Relaxed structures from a DFT study of an adlayer of BH on Mo(111)

They can include metastable forms and reference structures, such as a clean host or a free molecule. Learned potentials proposed many of the starting structures, and made any amorphous part.

A slab (B24H24Mo84), relaxed in rev-vdW-DF2 with the first 42 atoms held:
132
Lattice="11.7814 0 0 -5.8907 10.203 0 0 0 27.5" pbc="T T F"
Mo 9.257 0.486 6
Mo 1.683 1.943 6
Mo 5.891 3.401 6
Mo -1.683 4.859 6
Mo 2.525 6.316 6
Mo 6.732 7.774 6
Mo -0.841 9.231 6
Mo 6.732 0.972 6.909
Mo -0.841 2.429 6.909
Mo 3.366 3.887 6.909
Mo 7.574 5.344 6.909
Mo 0 6.802 6.909
Mo 4.208 8.26 6.909
Mo -3.366 9.717 6.909
Mo 0 0 7.818
Mo 4.208 1.458 7.818
Mo 8.415 2.915 7.818
Mo 0.842 4.373 7.818
Mo 5.049 5.83 7.818
Mo -2.525 7.288 7.818
Mo 1.683 8.745 7.818
Mo 9.257 0.486 8.727
Mo 1.683 1.943 8.727
Mo 5.891 3.401 8.727
Mo -1.683 4.859 8.727
Mo 2.525 6.316 8.727
Mo 6.732 7.774 8.727
Mo -0.841 9.231 8.727
Mo 6.732 0.972 9.636
Mo -0.841 2.429 9.636
Mo 3.366 3.887 9.636
Mo 7.574 5.344 9.636
Mo 0 6.802 9.636
Mo 4.208 8.26 9.636
Mo -3.366 9.717 9.636
Mo 0 0 10.545
Mo 4.208 1.458 10.545
Mo 8.415 2.915 10.545
Mo 0.842 4.373 10.545
Mo 5.049 5.83 10.545
Mo -2.525 7.288 10.545
Mo 1.683 8.745 10.545
Mo 9.248 0.484 11.473
Mo 1.685 1.937 11.478
Mo 5.9 3.397 11.485
Mo -1.682 4.863 11.471
Mo 2.528 6.313 11.492
Mo 6.721 7.777 11.479
Mo -0.836 9.23 11.488
Mo -0.859 2.416 12.341
Mo 6.757 0.96 12.394
Mo 3.379 3.879 12.357
Mo 7.575 5.359 12.362
Mo -0.009 6.802 12.376
Mo 4.188 8.272 12.356
Mo -3.357 9.717 12.361
Mo 4.213 1.461 13.286
Mo 8.431 2.941 13.289
Mo 0.849 4.357 13.257
Mo 5.043 5.822 13.287
Mo -2.548 7.303 13.283
Mo 1.675 8.716 13.317
Mo 5.887 10.191 13.28
Mo 1.71 1.925 14.134
Mo 5.89 3.406 14.175
Mo -1.687 4.88 14.183
Mo 2.515 6.295 14.208
Mo 6.705 7.799 14.154
Mo -0.826 9.238 14.22
Mo 9.234 0.475 14.289
Mo 6.748 1.058 15.001
Mo -0.798 2.459 14.973
Mo 7.547 5.38 15.042
Mo -0.057 6.721 15.006
Mo 4.188 8.197 15.007
Mo 3.365 3.898 15.056
Mo -3.388 9.734 15.073
Mo 8.429 3.082 15.948
Mo -0.015 0.048 16.013
Mo 4.186 1.458 16.022
Mo 0.928 4.302 15.951
Mo 5.059 5.805 16.035
Mo -2.647 7.408 15.96
Mo 1.617 8.65 16.085
B 9.739 1.243 16.443
B -2.311 5.245 16.451
B 3.585 9.802 16.452
B -0.279 9.902 16.461
B -1.257 3.988 16.674
B -0.595 8.197 16.747
B 0.686 2.246 16.841
B 4.924 3.471 16.844
B 1.465 6.457 16.777
B 6.933 6.907 16.828
B 1.89 0.967 16.863
B 6.379 2.461 16.926
B 2.41 2.636 16.86
B 6.532 4.205 16.868
B 3.146 7.032 16.879
B -4.527 8.599 16.858
H 6.785 0.009 16.953
B 2.803 5.354 16.961
B 5.559 8.057 16.966
B -1.81 9.445 17.01
H 9.074 1.838 17.357
H -2.301 6.119 17.393
H 2.787 9.507 17.402
B -0.057 3.546 17.907
B 0.692 7.645 17.932
H 6.577 1.944 18.004
B 3.835 2.58 17.995
H -1.34 3.47 17.975
B 6.301 5.635 17.98
H 0.836 6.374 18.021
H 3.377 7.466 17.974
H -0.593 7.629 18.005
B -4.767 9.991 18.004
H 2.173 0.55 18.13
H 0.101 2.249 18.073
H 2.64 3.084 18.128
H 4.443 3.712 18.117
H 7.02 4.549 18.102
H 2.936 4.962 18.092
H 7.318 6.426 18.077
H 5.17 8.149 18.101
H -4.107 8.887 18.136
H -2.132 9.504 18.173
H 0.358 4.076 18.902
H 1.105 8.182 18.923
H 4.057 1.903 18.958
H 5.61 5.751 18.954
H -5.457 10.158 18.969

A slab (B24H24Mo84), relaxed in rev-vdW-DF2 with the first 42 atoms held:
132
Lattice="11.7814 0 0 -5.8907 10.203 0 0 0 27.5" pbc="T T F"
Mo 9.257 0.486 6
Mo 1.683 1.943 6
Mo 5.891 3.401 6
Mo -1.683 4.859 6
Mo 2.525 6.316 6
Mo 6.732 7.774 6
Mo -0.841 9.231 6
Mo 6.732 0.972 6.909
Mo -0.841 2.429 6.909
Mo 3.366 3.887 6.909
Mo 7.574 5.344 6.909
Mo 0 6.802 6.909
Mo 4.208 8.26 6.909
Mo -3.366 9.717 6.909
Mo 0 0 7.818
Mo 4.208 1.458 7.818
Mo 8.415 2.915 7.818
Mo 0.842 4.373 7.818
Mo 5.049 5.83 7.818
Mo -2.525 7.288 7.818
Mo 1.683 8.745 7.818
Mo 9.257 0.486 8.727
Mo 1.683 1.943 8.727
Mo 5.891 3.401 8.727
Mo -1.683 4.859 8.727
Mo 2.525 6.316 8.727
Mo 6.732 7.774 8.727
Mo -0.841 9.231 8.727
Mo 6.732 0.972 9.636
Mo -0.841 2.429 9.636
Mo 3.366 3.887 9.636
Mo 7.574 5.344 9.636
Mo 0 6.802 9.636
Mo 4.208 8.26 9.636
Mo -3.366 9.717 9.636
Mo 0 0 10.545
Mo 4.208 1.458 10.545
Mo 8.415 2.915 10.545
Mo 0.842 4.373 10.545
Mo 5.049 5.83 10.545
Mo -2.525 7.288 10.545
Mo 1.683 8.745 10.545
Mo 9.249 0.486 11.466
Mo 1.687 1.938 11.477
Mo 5.898 3.393 11.495
Mo -1.683 4.864 11.468
Mo 2.533 6.311 11.482
Mo 6.718 7.777 11.479
Mo -0.834 9.233 11.493
Mo -0.855 2.422 12.335
Mo 6.756 0.957 12.404
Mo 3.385 3.884 12.356
Mo 7.581 5.357 12.363
Mo -0.003 6.809 12.38
Mo 4.182 8.265 12.359
Mo -3.357 9.717 12.361
Mo 0.852 4.363 13.249
Mo 11.759 0 13.272
Mo 4.231 1.442 13.293
Mo 8.431 2.943 13.293
Mo 5.049 5.824 13.291
Mo -2.543 7.313 13.274
Mo 1.681 8.717 13.301
Mo 1.708 1.927 14.134
Mo 5.897 3.393 14.202
Mo -1.672 4.896 14.175
Mo 2.538 6.287 14.201
Mo 6.69 7.787 14.162
Mo 9.229 0.478 14.272
Mo -0.842 9.256 14.261
Mo 6.787 1.007 15.049
Mo -0.798 2.466 14.964
Mo 3.392 3.84 14.997
Mo 7.541 5.391 15.031
Mo -0.05 6.747 15.021
Mo 4.217 8.23 15.037
Mo -3.443 9.75 15.003
Mo 8.449 3.109 15.939
Mo 0.944 4.33 15.938
Mo -2.633 7.416 15.947
Mo 11.75 0.048 16.029
Mo 1.622 8.628 15.99
Mo 4.19 1.442 16.11
Mo 5.044 5.81 16.115
B 9.74 1.274 16.438
B -2.326 5.255 16.422
B 3.514 9.852 16.454
B -1.25 4.016 16.642
B 2.834 5.475 16.563
B -1.716 9.435 16.574
B 1.832 1.022 16.836
B 0.669 2.3 16.84
B 4.996 3.414 16.827
B 1.468 6.466 16.806
B 6.952 6.917 16.831
B -0.544 8.229 16.771
B -0.022 9.967 16.837
B 6.457 2.457 16.947
B 2.405 2.688 16.854
B 6.568 4.214 16.864
B 3.128 7.174 16.908
B -4.493 8.608 16.852
B 5.585 8.06 17.004
H 9.086 1.873 17.352
H 3.77 5.253 17.432
H -2.296 6.132 17.364
H 2.648 9.601 17.351
H 3.832 0.1 17.456
B -0.06 3.603 17.894
B 0.741 7.677 17.939
H 6.065 0.067 17.986
H 6.67 2.01 18.047
B 3.837 2.646 18.01
H -1.339 3.525 17.96
B 6.354 5.638 17.995
H -0.552 7.668 18.039
B -4.739 10.007 17.996
H 2.157 0.611 18.111
H 0.096 2.303 18.072
H 2.651 3.2 18.1
H 4.507 3.723 18.125
H 7.065 4.544 18.092
H 0.905 6.397 18.066
H 7.37 6.431 18.068
H 3.36 7.415 18.059
H 5.214 8.152 18.143
H -4.019 8.933 18.109
H 0.347 4.133 18.893
H 1.195 8.229 18.898
H 4.015 2.005 19.008
H 5.716 5.747 19.007
H -5.408 10.149 18.979

A slab (B24H24Mo84), relaxed in rev-vdW-DF2 with the first 42 atoms held:
132
Lattice="11.7814 0 0 -5.8907 10.203 0 0 0 27.5" pbc="T T F"
Mo 9.257 0.486 6
Mo 1.683 1.943 6
Mo 5.891 3.401 6
Mo -1.683 4.859 6
Mo 2.525 6.316 6
Mo 6.732 7.774 6
Mo -0.841 9.231 6
Mo 6.732 0.972 6.909
Mo -0.841 2.429 6.909
Mo 3.366 3.887 6.909
Mo 7.574 5.344 6.909
Mo 0 6.802 6.909
Mo 4.208 8.26 6.909
Mo -3.366 9.717 6.909
Mo 0 0 7.818
Mo 4.208 1.458 7.818
Mo 8.415 2.915 7.818
Mo 0.842 4.373 7.818
Mo 5.049 5.83 7.818
Mo -2.525 7.288 7.818
Mo 1.683 8.745 7.818
Mo 9.257 0.486 8.727
Mo 1.683 1.943 8.727
Mo 5.891 3.401 8.727
Mo -1.683 4.859 8.727
Mo 2.525 6.316 8.727
Mo 6.732 7.774 8.727
Mo -0.841 9.231 8.727
Mo 6.732 0.972 9.636
Mo -0.841 2.429 9.636
Mo 3.366 3.887 9.636
Mo 7.574 5.344 9.636
Mo 0 6.802 9.636
Mo 4.208 8.26 9.636
Mo -3.366 9.717 9.636
Mo 0 0 10.545
Mo 4.208 1.458 10.545
Mo 8.415 2.915 10.545
Mo 0.842 4.373 10.545
Mo 5.049 5.83 10.545
Mo -2.525 7.288 10.545
Mo 1.683 8.745 10.545
Mo 9.256 0.48 11.472
Mo 1.682 1.94 11.487
Mo 5.897 3.399 11.48
Mo -1.679 4.864 11.466
Mo 2.526 6.315 11.498
Mo 6.716 7.772 11.479
Mo -0.838 9.224 11.478
Mo -0.855 2.416 12.346
Mo 6.756 0.959 12.377
Mo 3.372 3.892 12.365
Mo 7.583 5.354 12.364
Mo 0.001 6.8 12.377
Mo 4.191 8.253 12.373
Mo -3.359 9.716 12.37
Mo 4.212 1.443 13.261
Mo 8.439 2.946 13.276
Mo 0.842 4.364 13.287
Mo 5.048 5.819 13.29
Mo -2.567 7.301 13.261
Mo 1.693 8.731 13.317
Mo 5.887 10.189 13.285
Mo 1.703 1.923 14.155
Mo 5.895 3.4 14.173
Mo -1.677 4.893 14.19
Mo 6.713 7.779 14.181
Mo -0.843 9.236 14.201
Mo 9.255 0.48 14.272
Mo 2.514 6.276 14.288
Mo 6.756 1.064 14.96
Mo -0.776 2.459 14.986
Mo 3.394 3.816 14.986
Mo 7.545 5.383 15.034
Mo -0.091 6.782 14.964
Mo 4.219 8.21 15.042
Mo -3.42 9.729 15.067
Mo 8.455 3.061 15.928
Mo -0.005 0.035 16.047
Mo 4.17 1.453 16.038
Mo -2.606 7.396 16.029
Mo 1.634 8.684 15.97
Mo 0.92 4.319 16.066
Mo 5.075 5.79 16.117
B 9.746 1.236 16.441
B -2.333 5.177 16.42
B -0.239 9.902 16.393
B 2.907 5.437 16.517
B 1.537 6.459 16.544
B 3.578 9.806 16.452
B -1.277 3.931 16.697
B -0.546 8.213 16.726
B 4.994 3.394 16.819
B -1.808 9.47 16.837
B 1.908 0.973 16.883
B 0.689 2.233 16.869
B 6.439 2.42 16.929
B 2.413 2.665 16.874
B 6.581 4.174 16.869
B 6.952 6.883 16.86
B -4.521 8.578 16.878
B 3.025 7.163 16.957
B 5.572 8.03 17.003
H 0.883 10.192 16.959
H 9.053 1.831 17.336
H 0.656 5.81 17.251
H 3.788 5.288 17.449
H -2.324 6.048 17.355
H 2.715 9.536 17.369
H 6.619 1.893 18.004
B 3.854 2.592 18.003
H -1.359 3.421 17.988
B -0.071 3.486 17.954
B 6.356 5.597 18.009
B -4.742 9.983 18.03
H 0.101 2.196 18.103
H 2.679 3.16 18.128
H 4.516 3.68 18.118
H 7.072 4.505 18.101
H 7.36 6.402 18.105
H 3.296 7.371 18.106
H -0.412 8.031 18.149
H 5.183 8.111 18.139
B -1.694 8.208 18.067
H 2.191 0.554 18.159
H -4.098 8.877 18.168
H -1.898 9.481 18.254
H 4.045 1.933 18.988
H 0.304 3.999 18.974
H 5.702 5.688 19.012
H -2.234 7.612 18.952
H -5.43 10.152 18.997

A slab (B27H27Mo84), relaxed in rev-vdW-DF2 with the first 42 atoms held:
138
Lattice="11.7814 0 0 -5.8907 10.203 0 0 0 27.5" pbc="T T F"
Mo 9.257 0.486 6
Mo 1.683 1.943 6
Mo 5.891 3.401 6
Mo -1.683 4.859 6
Mo 2.525 6.316 6
Mo 6.732 7.774 6
Mo -0.841 9.231 6
Mo 6.732 0.972 6.909
Mo -0.841 2.429 6.909
Mo 3.366 3.887 6.909
Mo 7.574 5.344 6.909
Mo 0 6.802 6.909
Mo 4.208 8.26 6.909
Mo -3.366 9.717 6.909
Mo 0 0 7.818
Mo 4.208 1.458 7.818
Mo 8.415 2.915 7.818
Mo 0.842 4.373 7.818
Mo 5.049 5.83 7.818
Mo -2.525 7.288 7.818
Mo 1.683 8.745 7.818
Mo 9.257 0.486 8.727
Mo 1.683 1.943 8.727
Mo 5.891 3.401 8.727
Mo -1.683 4.859 8.727
Mo 2.525 6.316 8.727
Mo 6.732 7.774 8.727
Mo -0.841 9.231 8.727
Mo 6.732 0.972 9.636
Mo -0.841 2.429 9.636
Mo 3.366 3.887 9.636
Mo 7.574 5.344 9.636
Mo 0 6.802 9.636
Mo 4.208 8.26 9.636
Mo -3.366 9.717 9.636
Mo 0 0 10.545
Mo 4.208 1.458 10.545
Mo 8.415 2.915 10.545
Mo 0.842 4.373 10.545
Mo 5.049 5.83 10.545
Mo -2.525 7.288 10.545
Mo 1.683 8.745 10.545
Mo 9.254 0.479 11.474
Mo 1.686 1.943 11.488
Mo 5.881 3.408 11.469
Mo -1.673 4.86 11.473
Mo 2.513 6.315 11.505
Mo 6.739 7.768 11.474
Mo -0.838 9.221 11.489
Mo 6.732 0.957 12.34
Mo -0.849 2.421 12.365
Mo 3.344 3.898 12.373
Mo 7.587 5.345 12.354
Mo 0.002 6.799 12.386
Mo 4.192 8.259 12.356
Mo -3.336 9.713 12.376
Mo 8.419 2.923 13.245
Mo 4.195 1.468 13.27
Mo 0.837 4.345 13.318
Mo 5.032 5.834 13.272
Mo -2.519 7.282 13.296
Mo 1.687 8.743 13.302
Mo -5.869 10.184 13.253
Mo 5.854 3.426 14.126
Mo 6.733 7.78 14.143
Mo 9.247 0.485 14.219
Mo 1.69 1.927 14.187
Mo -1.66 4.851 14.228
Mo 2.529 6.322 14.285
Mo -0.829 9.233 14.277
Mo 6.72 1.052 14.92
Mo -0.83 2.371 14.998
Mo 7.551 5.379 15.017
Mo -0.012 6.761 14.974
Mo 4.257 8.3 14.997
Mo 3.339 3.87 15.06
Mo -3.39 9.714 15.058
Mo 8.348 3.035 15.903
Mo 5.096 5.802 16.019
Mo -2.616 7.313 16.004
Mo -5.793 10.167 16.041
Mo 4.204 1.484 16.056
Mo 1.682 8.806 16.073
Mo 0.866 4.308 16.154
B -2.398 5.059 16.442
B 3.771 10.089 16.434
B -0.629 8.261 16.481
B -0.194 9.975 16.491
B 8.34 0.842 16.612
B -1.382 3.739 16.721
B 2.898 5.417 16.722
B 3.264 7.171 16.659
B 6.335 2.469 16.802
B 4.906 3.489 16.849
B 6.512 4.222 16.837
H 0.237 6.011 16.768
B 1.551 6.548 16.771
B -1.784 9.486 16.826
B 1.956 0.94 16.889
B 0.665 2.167 16.854
B 2.381 2.629 16.895
B 6.966 6.839 16.858
B 5.616 7.97 16.95
B -4.468 8.524 16.865
H 10.487 0.102 17.381
H -2.298 5.916 17.352
H 0.711 9.726 17.409
B 7.76 1.975 17.862
H -1.498 3.131 17.93
H 7.94 0.725 17.982
H 6.456 1.906 18.039
H 0.04 2.031 18.046
B 3.824 2.6 18.034
B -0.213 3.319 17.983
B 6.276 5.594 18.005
B -4.661 9.926 18.024
H 4.453 3.726 18.149
H 6.985 4.506 18.107
H 3.116 5.228 18.108
H 7.305 6.368 18.121
H 3.454 7.382 18.063
B 2.179 7.455 18.105
H 5.204 8.114 18.075
B -1.538 8.214 18.08
H 2.25 0.515 18.167
H 2.628 3.102 18.17
B 1.918 5.692 18.246
H -4.031 8.813 18.153
H -1.965 9.443 18.206
H -2.428 7.537 18.53
H -0.509 8.144 18.703
H 8.215 2.505 18.841
H 1.844 8.305 18.879
H 4.055 1.951 19.019
H 5.587 5.699 18.982
H -5.352 10.079 18.991
H 0.006 3.691 19.096
H 1.351 5.131 19.121

A slab (B27H27Mo84), relaxed in rev-vdW-DF2 with the first 42 atoms held:
138
Lattice="11.7814 0 0 -5.8907 10.203 0 0 0 27.5" pbc="T T F"
Mo 9.257 0.486 6
Mo 1.683 1.943 6
Mo 5.891 3.401 6
Mo -1.683 4.859 6
Mo 2.525 6.316 6
Mo 6.732 7.774 6
Mo -0.841 9.231 6
Mo 6.732 0.972 6.909
Mo -0.841 2.429 6.909
Mo 3.366 3.887 6.909
Mo 7.574 5.344 6.909
Mo 0 6.802 6.909
Mo 4.208 8.26 6.909
Mo -3.366 9.717 6.909
Mo 0 0 7.818
Mo 4.208 1.458 7.818
Mo 8.415 2.915 7.818
Mo 0.842 4.373 7.818
Mo 5.049 5.83 7.818
Mo -2.525 7.288 7.818
Mo 1.683 8.745 7.818
Mo 9.257 0.486 8.727
Mo 1.683 1.943 8.727
Mo 5.891 3.401 8.727
Mo -1.683 4.859 8.727
Mo 2.525 6.316 8.727
Mo 6.732 7.774 8.727
Mo -0.841 9.231 8.727
Mo 6.732 0.972 9.636
Mo -0.841 2.429 9.636
Mo 3.366 3.887 9.636
Mo 7.574 5.344 9.636
Mo 0 6.802 9.636
Mo 4.208 8.26 9.636
Mo -3.366 9.717 9.636
Mo 0 0 10.545
Mo 4.208 1.458 10.545
Mo 8.415 2.915 10.545
Mo 0.842 4.373 10.545
Mo 5.049 5.83 10.545
Mo -2.525 7.288 10.545
Mo 1.683 8.745 10.545
Mo 9.253 0.48 11.472
Mo 1.687 1.951 11.49
Mo 5.883 3.401 11.475
Mo -1.676 4.857 11.479
Mo 2.514 6.312 11.502
Mo 6.733 7.769 11.475
Mo -0.834 9.227 11.494
Mo 6.737 0.969 12.344
Mo -0.85 2.429 12.364
Mo 3.349 3.897 12.374
Mo 7.589 5.343 12.357
Mo 0.008 6.788 12.382
Mo 4.189 8.255 12.355
Mo -3.355 9.717 12.357
Mo -5.866 10.194 13.249
Mo 4.202 1.465 13.279
Mo 8.407 2.907 13.264
Mo 0.833 4.355 13.329
Mo 5.038 5.828 13.271
Mo -2.519 7.292 13.268
Mo 1.685 8.743 13.306
Mo 5.865 3.407 14.14
Mo 6.735 7.779 14.146
Mo 9.246 0.495 14.19
Mo 1.684 1.933 14.178
Mo -1.66 4.863 14.227
Mo -0.844 9.236 14.197
Mo 2.533 6.305 14.271
Mo 6.684 0.988 15
Mo -0.838 2.372 15.014
Mo 7.566 5.365 15.01
Mo -0.024 6.829 14.999
Mo 4.26 8.315 14.982
Mo -3.368 9.722 15.038
Mo 3.348 3.864 15.063
Mo 8.37 3.013 15.921
Mo 5.099 5.804 16.008
Mo -2.579 7.343 16.007
Mo 1.688 8.793 15.992
Mo -5.802 10.173 16.031
Mo 4.194 1.474 16.064
Mo 0.867 4.31 16.146
B 9.65 0.001 16.422
B -2.378 5.075 16.447
B 3.265 7.182 16.632
B 8.244 0.803 16.706
B -1.377 3.753 16.75
B 2.904 5.428 16.717
B 1.563 6.553 16.745
B -0.514 8.286 16.729
B 6.347 2.486 16.817
B 4.91 3.491 16.847
B 6.521 4.229 16.825
H 0.248 6.011 16.757
B 6.982 6.847 16.835
B -1.811 9.435 16.787
B 1.952 0.94 16.884
B 0.671 2.173 16.853
B 2.381 2.633 16.895
B 5.625 7.977 16.932
B -4.455 8.531 16.857
B -0.156 10.014 16.856
H -2.288 5.986 17.34
H 10.493 0.138 17.368
B 7.747 2.004 17.901
H 5.982 0.063 18.012
H 7.864 0.726 18.028
H 0.052 2.034 18.049
B 3.823 2.611 18.035
H -1.481 3.145 17.962
B -0.195 3.322 17.993
B 6.292 5.607 17.988
H 3.451 7.415 18.049
B -1.721 8.165 18.029
B -4.674 9.932 18.017
H 6.448 1.997 18.082
H 4.452 3.736 18.146
H 6.999 4.52 18.094
H 3.119 5.253 18.113
H 7.325 6.377 18.096
B 2.179 7.476 18.081
H -0.439 7.976 18.118
H 5.212 8.117 18.058
H 2.24 0.519 18.16
H 2.628 3.112 18.171
H -4.05 8.817 18.155
H -2.016 9.418 18.197
B 1.929 5.736 18.258
H 1.799 8.396 18.75
H 8.216 2.517 18.883
H -2.234 7.564 18.932
H 4.059 1.954 19.014
H 5.605 5.719 18.966
H -5.365 10.086 18.984
H 0.053 3.694 19.1
H 1.336 5.158 19.104

A slab (B27H27Mo84), relaxed in rev-vdW-DF2 with the first 42 atoms held:
138
Lattice="11.7814 0 0 -5.8907 10.203 0 0 0 27.5" pbc="T T F"
Mo 9.257 0.486 6
Mo 1.683 1.943 6
Mo 5.891 3.401 6
Mo -1.683 4.859 6
Mo 2.525 6.316 6
Mo 6.732 7.774 6
Mo -0.841 9.231 6
Mo 6.732 0.972 6.909
Mo -0.841 2.429 6.909
Mo 3.366 3.887 6.909
Mo 7.574 5.344 6.909
Mo 0 6.802 6.909
Mo 4.208 8.26 6.909
Mo -3.366 9.717 6.909
Mo 0 0 7.818
Mo 4.208 1.458 7.818
Mo 8.415 2.915 7.818
Mo 0.842 4.373 7.818
Mo 5.049 5.83 7.818
Mo -2.525 7.288 7.818
Mo 1.683 8.745 7.818
Mo 9.257 0.486 8.727
Mo 1.683 1.943 8.727
Mo 5.891 3.401 8.727
Mo -1.683 4.859 8.727
Mo 2.525 6.316 8.727
Mo 6.732 7.774 8.727
Mo -0.841 9.231 8.727
Mo 6.732 0.972 9.636
Mo -0.841 2.429 9.636
Mo 3.366 3.887 9.636
Mo 7.574 5.344 9.636
Mo 0 6.802 9.636
Mo 4.208 8.26 9.636
Mo -3.366 9.717 9.636
Mo 0 0 10.545
Mo 4.208 1.458 10.545
Mo 8.415 2.915 10.545
Mo 0.842 4.373 10.545
Mo 5.049 5.83 10.545
Mo -2.525 7.288 10.545
Mo 1.683 8.745 10.545
Mo 9.253 0.48 11.472
Mo 1.687 1.951 11.49
Mo 5.883 3.402 11.475
Mo -1.676 4.857 11.479
Mo 2.514 6.312 11.501
Mo 6.733 7.769 11.474
Mo -0.834 9.227 11.495
Mo 6.737 0.969 12.344
Mo -0.851 2.428 12.365
Mo 3.348 3.897 12.374
Mo 7.589 5.343 12.357
Mo 0.008 6.788 12.383
Mo 4.189 8.255 12.355
Mo -3.354 9.717 12.357
Mo -5.867 10.192 13.25
Mo 4.202 1.465 13.279
Mo 8.407 2.908 13.264
Mo 0.833 4.354 13.329
Mo 5.038 5.828 13.272
Mo -2.52 7.293 13.267
Mo 1.685 8.743 13.307
Mo 5.865 3.407 14.14
Mo 6.736 7.779 14.145
Mo 9.246 0.495 14.191
Mo 1.684 1.933 14.178
Mo -1.66 4.862 14.226
Mo -0.844 9.236 14.199
Mo 2.532 6.304 14.272
Mo 6.685 0.989 14.999
Mo -0.837 2.371 15.015
Mo 7.567 5.366 15.009
Mo -0.026 6.827 15
Mo 4.261 8.313 14.982
Mo -3.369 9.723 15.039
Mo 3.348 3.864 15.063
Mo 8.372 3.017 15.92
Mo 5.099 5.804 16.008
Mo -2.579 7.344 16.006
Mo 1.689 8.792 15.992
Mo -5.801 10.172 16.033
Mo 4.194 1.474 16.064
Mo 0.866 4.309 16.147
B -2.373 5.077 16.446
B 3.758 10.193 16.419
B 3.265 7.181 16.631
B 8.248 0.802 16.698
B -1.376 3.753 16.749
B 2.905 5.426 16.717
B 1.565 6.552 16.744
B -0.514 8.285 16.727
B 6.35 2.487 16.816
B 4.911 3.49 16.848
B 6.522 4.229 16.824
H 0.25 6.011 16.757
B 6.984 6.846 16.835
B -1.811 9.435 16.786
B 1.953 0.94 16.885
B 0.671 2.173 16.855
B 2.382 2.634 16.896
B 5.627 7.975 16.932
B -4.454 8.53 16.858
B -0.156 10.014 16.851
H -2.274 5.989 17.337
H 10.488 0.126 17.366
B 7.752 2.003 17.898
H 5.987 0.063 18.007
H 7.872 0.727 18.025
B 3.824 2.611 18.035
H -1.48 3.143 17.96
B -0.197 3.322 17.994
B 6.293 5.606 17.988
H 3.454 7.416 18.046
B -1.719 8.166 18.028
B -4.673 9.932 18.019
H 0.054 2.036 18.053
H 6.453 1.995 18.081
H 4.455 3.736 18.145
H 6.998 4.518 18.093
H 3.12 5.25 18.113
H 7.326 6.375 18.096
B 2.182 7.473 18.082
H -0.437 7.976 18.115
H 5.212 8.114 18.057
H 2.24 0.519 18.162
H 2.629 3.113 18.171
H -4.048 8.817 18.156
H -2.014 9.419 18.196
B 1.931 5.736 18.258
H 1.801 8.391 18.754
H 8.224 2.517 18.877
H -2.233 7.562 18.929
H 4.06 1.956 19.015
H 5.606 5.717 18.966
H -5.364 10.085 18.986
H 0.049 3.699 19.1
H 1.334 5.156 19.1
